Relaxed point defects in GeSb4Te7 (P-3m1)

Each is one defect in a periodic cell, named by the atoms that it adds and removes. Nearby atoms may have rearranged, and its site needn't be the most stable one. Unless it was free, the lattice is the bulk crystal's, which may come from another functional.

One interstitial Fe atom (FeGe7Sb28Te49, atomic moments summing to 2.1 μB), loosely relaxed in r2SCAN+rVV10:
85
Lattice="-8.5407 -7.3964 0 2.1352 -11.0947 0 -2.1352 -3.6982 24.0549" pbc="T T T"
Ge -4.247 -14.739 0.005
Te -6.391 -6.185 1.453
Te -4.25 -9.921 1.649
Te -0.032 -2.485 1.648
Te -6.388 -13.557 1.675
Te -2.133 -13.554 1.669
Te -0.011 -9.874 1.654
Te -2.14 -6.19 1.677
Sb -6.401 -8.968 3.512
Sb -6.469 -16.096 3.688
Sb -4.251 -12.459 3.68
Sb 0.066 -12.352 3.747
Sb -2.148 -8.686 3.738
Sb -4.241 -4.965 3.706
Sb -0.055 -5.015 3.799
Fe -6.491 -6.451 3.921
Te -4.301 -14.878 5.414
Te -6.414 -11.178 5.431
Te -2.136 -11.107 5.399
Te -4.309 -7.369 5.387
Te -6.406 -18.444 5.473
Te -0.217 -7.339 5.5
Te -2.069 -3.601 5.455
Te -6.389 -13.507 8.344
Te -4.24 -17.206 8.395
Te -2.124 -13.507 8.369
Te -8.508 -9.795 8.38
Te -4.247 -9.796 8.366
Te 0.015 -9.8 8.368
Te -2.145 -6.083 8.383
Sb -6.41 -15.963 10.077
Sb -8.546 -12.261 10.072
Sb -4.277 -12.259 10.074
Sb -0.004 -12.254 10.081
Sb -6.407 -8.567 10.092
Sb -2.138 -8.558 10.09
Sb -4.266 -4.857 10.102
Te -6.411 -18.418 12.045
Te -2.144 -11.026 12.045
Te -8.543 -14.723 12.052
Te -4.28 -14.724 12.056
Te -6.412 -11.029 12.055
Te -4.277 -7.327 12.065
Te -2.137 -3.627 12.052
Sb -4.277 -17.199 14.024
Sb -6.408 -13.51 14.016
Sb -2.141 -13.509 14.016
Sb -8.545 -9.811 14.021
Sb -4.278 -9.814 14.019
Sb -0.005 -9.807 14.022
Sb -2.139 -6.113 14.011
Te -6.436 -15.954 15.735
Te -2.159 -15.951 15.726
Te -8.558 -12.255 15.723
Te -4.296 -12.259 15.725
Te -0.03 -12.256 15.724
Te -6.439 -8.557 15.725
Te -2.159 -8.559 15.724
Te -6.396 -18.526 18.662
Te -8.502 -14.817 18.671
Te -4.231 -14.811 18.661
Te -6.357 -11.109 18.677
Te -2.117 -11.114 18.681
Te -4.233 -7.426 18.671
Te -2.089 -3.72 18.669
Sb -4.259 -17.301 20.32
Sb -8.535 -17.328 20.368
Sb -6.394 -13.592 20.35
Sb -2.114 -13.598 20.389
Sb -8.54 -9.923 20.358
Sb -4.259 -9.912 20.391
Sb -2.112 -6.216 20.351
Te -2.153 -16.076 22.334
Te -4.218 -12.353 22.342
Te -8.531 -19.737 22.367
Te -6.39 -16.015 22.357
Te -8.522 -12.35 22.359
Te -6.391 -8.64 22.379
Te -2.125 -8.648 22.367
Ge -8.526 -14.887 24.025
Ge -4.222 -14.914 24.014
Ge -6.357 -11.192 24.03
Ge -2.117 -11.184 24.044
Ge -4.289 -7.547 24.011
Ge -2.194 -3.815 24.029

One interstitial Fe atom (FeGe7Sb28Te49, charge -2), loosely relaxed in r2SCAN+rVV10:
85
Lattice="-8.5407 -7.3964 0 2.1352 -11.0947 0 -2.1352 -3.6982 24.0549" pbc="T T T"
Ge -4.239 -14.737 -0.002
Ge -2.159 -11.108 0.005
Ge -4.22 -7.431 0.024
Ge -0.017 -7.425 0.01
Ge -2.13 -3.714 0.024
Te -6.412 -6.171 1.422
Te -2.126 -13.553 1.638
Te -0.032 -9.867 1.641
Te -6.36 -13.538 1.655
Te -4.256 -9.87 1.652
Te -2.132 -6.188 1.655
Te -0.034 -2.47 1.65
Sb -6.479 -16.004 3.561
Sb -6.425 -8.623 3.588
Sb -4.321 -4.939 3.609
Sb -4.305 -12.412 3.75
Sb 0.101 -12.329 3.786
Sb -2.167 -8.608 3.77
Fe -6.525 -6.142 3.914
Sb -0.006 -4.941 3.898
Te -4.283 -14.923 5.409
Te -2.142 -11.092 5.406
Te -4.417 -7.33 5.375
Te -6.329 -18.392 5.45
Te -6.365 -11.274 5.494
Te -0.237 -7.348 5.535
Te -2.016 -3.572 5.504
Te -6.396 -13.592 8.345
Te -4.245 -17.258 8.398
Te -2.119 -13.565 8.353
Te -4.253 -9.851 8.351
Te 0.025 -9.852 8.358
Te -8.498 -9.849 8.353
Te -2.147 -6.14 8.355
Sb -6.413 -16.001 10.078
Sb -8.548 -12.314 10.058
Sb -4.274 -12.316 10.053
Sb -0.001 -12.3 10.058
Sb -6.422 -8.624 10.083
Sb -2.15 -8.611 10.07
Sb -4.268 -4.916 10.087
Te -6.413 -18.492 12.045
Te -4.278 -14.777 12.046
Te -6.412 -11.1 12.045
Te -2.143 -11.083 12.024
Te -0.006 -7.387 12.043
Te -2.13 -3.687 12.044
Te -4.274 -7.382 12.059
Sb -4.278 -17.253 14.021
Sb -6.418 -13.563 14.023
Sb -2.137 -13.565 14.01
Sb -8.542 -9.86 14.007
Sb -4.287 -9.867 14.021
Sb -0.013 -9.859 14.036
Sb -2.138 -6.163 14.002
Te -6.44 -16.013 15.74
Te -2.16 -16.007 15.726
Te -8.557 -12.312 15.732
Te -4.294 -12.318 15.726
Te -0.024 -12.316 15.726
Te -6.434 -8.615 15.726
Te -2.165 -8.616 15.728
Te -6.377 -18.509 18.651
Te -8.492 -14.81 18.667
Te -4.219 -14.808 18.664
Te -6.343 -11.104 18.671
Te -2.082 -11.13 18.666
Te -4.233 -7.416 18.672
Te -2.077 -3.721 18.672
Sb -8.536 -17.274 20.385
Sb -4.26 -17.272 20.359
Sb -6.393 -13.576 20.351
Sb -2.1 -13.557 20.393
Sb -8.512 -9.863 20.377
Sb -4.258 -9.866 20.393
Sb -2.132 -6.161 20.395
Te -8.512 -19.73 22.348
Te -2.157 -16.075 22.314
Te -6.391 -15.997 22.329
Te -8.534 -12.339 22.345
Te -4.203 -12.345 22.338
Te -6.377 -8.648 22.335
Te -2.103 -8.641 22.359
Ge -8.51 -14.79 24.033
Ge -2.203 -3.76 24.038

One interstitial Fe atom (FeGe7Sb28Te49, charge -1, atomic moments summing to 1.4 μB), loosely relaxed in r2SCAN+rVV10:
85
Lattice="-8.5407 -7.3964 0 2.1352 -11.0947 0 -2.1352 -3.6982 24.0549" pbc="T T T"
Ge -4.19 -7.432 0.023
Ge -2.128 -3.739 0.007
Te -6.397 -6.192 1.399
Te -2.129 -13.553 1.65
Te -0.03 -9.863 1.64
Te -6.378 -13.529 1.661
Te -4.266 -9.868 1.67
Te -2.122 -6.181 1.665
Te -0.022 -2.461 1.66
Sb -6.537 -15.987 3.577
Sb -6.409 -8.714 3.64
Sb -4.267 -4.929 3.639
Sb -4.292 -12.407 3.716
Sb 0.068 -12.347 3.749
Sb -2.152 -8.637 3.754
Fe -6.533 -6.14 3.863
Sb -0.021 -4.953 3.887
Te -6.367 -18.409 5.42
Te -4.279 -14.878 5.402
Te -2.143 -11.1 5.4
Te -4.376 -7.353 5.364
Te -6.367 -11.26 5.477
Te -0.245 -7.341 5.542
Te -2.018 -3.572 5.501
Te -4.242 -17.258 8.398
Te -6.388 -13.586 8.355
Te -2.122 -13.562 8.357
Te 0.026 -9.854 8.363
Te -8.496 -9.841 8.359
Te -4.248 -9.85 8.361
Te -2.147 -6.141 8.361
Sb -6.411 -16.004 10.083
Sb -8.548 -12.311 10.063
Sb -4.272 -12.313 10.067
Sb -0.005 -12.303 10.067
Sb -6.418 -8.619 10.092
Sb -2.145 -8.609 10.079
Sb -4.267 -4.912 10.093
Te -8.543 -14.78 12.049
Te -6.413 -11.093 12.049
Te -2.14 -11.082 12.034
Te -2.132 -3.686 12.047
Te -6.414 -18.488 12.05
Te -4.275 -14.776 12.051
Te -4.272 -7.381 12.063
Sb -4.275 -17.254 14.015
Sb -6.415 -13.561 14.022
Sb -2.137 -13.562 14.014
Sb -8.542 -9.861 14.011
Sb -4.281 -9.866 14.019
Sb -0.011 -9.859 14.032
Sb -2.138 -6.163 14.005
Te -6.434 -16.011 15.733
Te -2.158 -16.008 15.723
Te -8.558 -12.308 15.728
Te -4.293 -12.315 15.725
Te -0.023 -12.313 15.725
Te -6.43 -8.612 15.722
Te -2.165 -8.612 15.725
Te -6.372 -18.514 18.655
Te -8.493 -14.808 18.676
Te -4.218 -14.804 18.658
Te -6.343 -11.106 18.671
Te -2.093 -11.116 18.664
Te -4.232 -7.418 18.671
Te -2.08 -3.719 18.675
Sb -4.257 -17.272 20.35
Sb -6.39 -13.554 20.347
Sb -8.541 -17.286 20.372
Sb -2.11 -13.555 20.386
Sb -8.528 -9.867 20.371
Sb -4.26 -9.855 20.398
Sb -2.116 -6.168 20.392
Te -2.166 -16.063 22.329
Te -6.391 -16.005 22.346
Te -4.202 -12.355 22.341
Te -8.517 -19.725 22.361
Te -8.53 -12.339 22.357
Te -6.376 -8.634 22.357
Te -2.105 -8.634 22.367
Ge -6.397 -18.397 24.041
Ge -0.089 -14.864 24.026
Ge -8.521 -14.785 24.035
Ge -4.284 -14.827 24.038
Ge -2.151 -11.126 24.046

One interstitial Fe atom (FeGe7Sb28Te49, charge +1, atomic moments summing to 3 μB), loosely relaxed in r2SCAN+rVV10:
85
Lattice="-8.5407 -7.3964 0 2.1352 -11.0947 0 -2.1352 -3.6982 24.0549" pbc="T T T"
Ge -4.238 -14.841 0.017
Ge -2.142 -11.181 0.018
Ge -6.369 -11.133 0.038
Ge -8.464 -7.436 0.016
Ge -4.243 -7.433 0.016
Ge 0.034 -7.376 0.018
Ge -2.118 -3.735 0.011
Te -6.394 -13.574 1.706
Te -2.131 -13.578 1.696
Te -4.251 -9.888 1.711
Te 0.022 -9.863 1.727
Te -6.382 -6.182 1.703
Te -2.117 -6.168 1.691
Te 0.016 -2.468 1.71
Sb -6.39 -16.113 3.69
Sb -4.212 -12.311 3.703
Sb -0.013 -12.336 3.659
Sb -6.443 -8.686 3.669
Sb -2.067 -8.65 3.654
Sb 0.058 -5.019 3.662
Sb -4.228 -4.981 3.767
Te -6.437 -18.515 5.395
Te -6.415 -11.11 5.388
Te -2.134 -11.073 5.397
Te -4.287 -7.443 5.44
Te 0.006 -7.417 5.396
Te -2.104 -3.667 5.442
Te -4.294 -14.779 5.473
Fe -4.3 -4.909 6.781
Te -4.28 -17.247 8.286
Te -6.445 -13.528 8.31
Te -2.132 -13.537 8.283
Te -4.285 -9.869 8.312
Te -8.524 -9.823 8.31
Te -0.009 -9.831 8.321
Te -2.178 -6.131 8.259
Sb -6.471 -15.938 10.042
Sb -4.348 -12.31 10.032
Sb 0.016 -12.275 10.028
Sb -8.59 -12.243 10.008
Sb -6.404 -8.608 10.037
Sb -2.199 -8.628 10.01
Sb -4.322 -4.88 10.032
Te -6.43 -18.469 11.979
Te -4.306 -14.771 12.002
Te -6.444 -11.078 11.954
Te -2.169 -11.061 11.972
Te -4.294 -7.364 11.996
Te -0.035 -7.365 11.979
Te -2.171 -3.659 11.994
Sb -0.033 -9.838 13.933
Sb -4.304 -17.241 13.974
Sb -6.446 -13.556 13.981
Sb -2.18 -13.531 13.971
Sb -8.59 -9.834 13.98
Sb -4.296 -9.832 13.964
Sb -2.176 -6.129 13.97
Te -2.188 -8.604 15.646
Te -6.461 -15.999 15.665
Te -2.194 -15.987 15.669
Te -8.591 -12.303 15.668
Te -4.322 -12.29 15.669
Te -0.048 -12.29 15.659
Te -6.448 -8.602 15.666
Te -6.351 -18.52 18.719
Te -8.497 -14.825 18.721
Te -4.217 -14.823 18.726
Te -6.355 -11.114 18.726
Te -2.082 -11.127 18.723
Te -4.215 -7.42 18.726
Te -2.076 -3.719 18.72
Sb -8.513 -17.295 20.396
Sb -4.224 -17.279 20.416
Sb -6.362 -13.579 20.409
Sb -2.108 -13.585 20.427
Sb -8.514 -9.881 20.41
Sb -4.232 -9.897 20.426
Sb -2.101 -6.179 20.402
Te -8.512 -19.745 22.421
Te -6.381 -16.047 22.427
Te -2.108 -16.045 22.423
Te -8.506 -12.348 22.426
Te -4.242 -12.349 22.407
Te -6.367 -8.653 22.427
Te -2.102 -8.64 22.419

One interstitial Fe atom (FeGe7Sb28Te49, charge +3, atomic moments summing to 4.3 μB), relaxed in r2SCAN+rVV10:
85
Lattice="-8.5407 -7.3964 0 2.1352 -11.0947 0 -2.1352 -3.6982 24.0549" pbc="T T T"
Ge -6.375 -11.1 0.041
Te -6.411 -6.189 1.647
Te -6.395 -13.568 1.69
Te -2.135 -13.541 1.659
Te -4.26 -9.878 1.707
Te 0.012 -9.865 1.735
Te -2.114 -6.182 1.656
Te 0.009 -2.459 1.7
Sb -4.244 -4.953 3.473
Sb 0.06 -5.025 3.645
Sb -6.403 -16.109 3.662
Sb -4.22 -12.272 3.687
Sb -0.039 -12.3 3.665
Sb -6.48 -8.66 3.672
Sb -2.066 -8.611 3.69
Te -2.212 -3.753 5.338
Te -6.447 -18.512 5.389
Te -4.215 -14.82 5.368
Te -6.429 -11.1 5.372
Te -2.142 -11.062 5.403
Te 0.025 -7.414 5.394
Te -4.292 -7.312 5.356
Fe -4.305 -4.933 6.852
Te -6.447 -13.545 8.32
Te -4.266 -9.88 8.309
Te -8.509 -9.837 8.331
Te 0.007 -9.847 8.341
Te -4.213 -17.206 8.387
Te -2.126 -13.63 8.37
Te -2.209 -6.127 8.358
Sb -4.347 -12.334 10.027
Sb -6.48 -15.937 10.089
Sb 0.06 -12.29 10.061
Sb -8.549 -12.246 10.06
Sb -6.368 -8.668 10.064
Sb -2.185 -8.68 10.051
Sb -4.299 -4.908 10.249
Te -6.413 -18.491 12.006
Te -6.427 -11.09 11.972
Te -2.161 -11.088 12.006
Te -0.032 -7.374 12.019
Te -4.314 -14.763 12.053
Te -4.281 -7.408 12.06
Te -2.135 -3.665 12.07
Sb -0.02 -9.865 13.943
Sb -4.287 -17.258 14.017
Sb -6.457 -13.581 14.047
Sb -2.158 -13.545 14.023
Sb -4.269 -9.875 14.022
Sb -8.554 -9.84 14.031
Sb -2.162 -6.156 14.038
Te -6.455 -16.024 15.709
Te -2.193 -16.003 15.719
Te -8.575 -12.313 15.735
Te -4.314 -12.317 15.731
Te -0.021 -12.306 15.699
Te -6.418 -8.61 15.72
Te -2.166 -8.642 15.704
Te -6.374 -18.496 18.685
Te -8.512 -14.81 18.687
Te -4.236 -14.802 18.675
Te -6.366 -11.103 18.685
Te -2.093 -11.113 18.679
Te -4.224 -7.403 18.696
Te -2.09 -3.706 18.676
Sb -8.539 -17.272 20.365
Sb -4.257 -17.26 20.371
Sb -6.379 -13.566 20.367
Sb -2.119 -13.566 20.365
Sb -8.513 -9.873 20.362
Sb -4.239 -9.855 20.381
Sb -2.102 -6.155 20.373
Te -8.522 -19.739 22.392
Te -6.39 -16.028 22.401
Te -2.126 -16.033 22.395
Te -8.517 -12.341 22.395
Te -4.25 -12.346 22.381
Te -6.371 -8.646 22.39
Te -2.113 -8.633 22.394
Ge -6.381 -18.513 24.025
Ge -4.3 -14.791 24.013
Ge -10.655 -11.152 24.029
Ge -6.395 -11.122 24.032
Ge -2.059 -11.08 24
Ge -4.267 -7.404 24.029
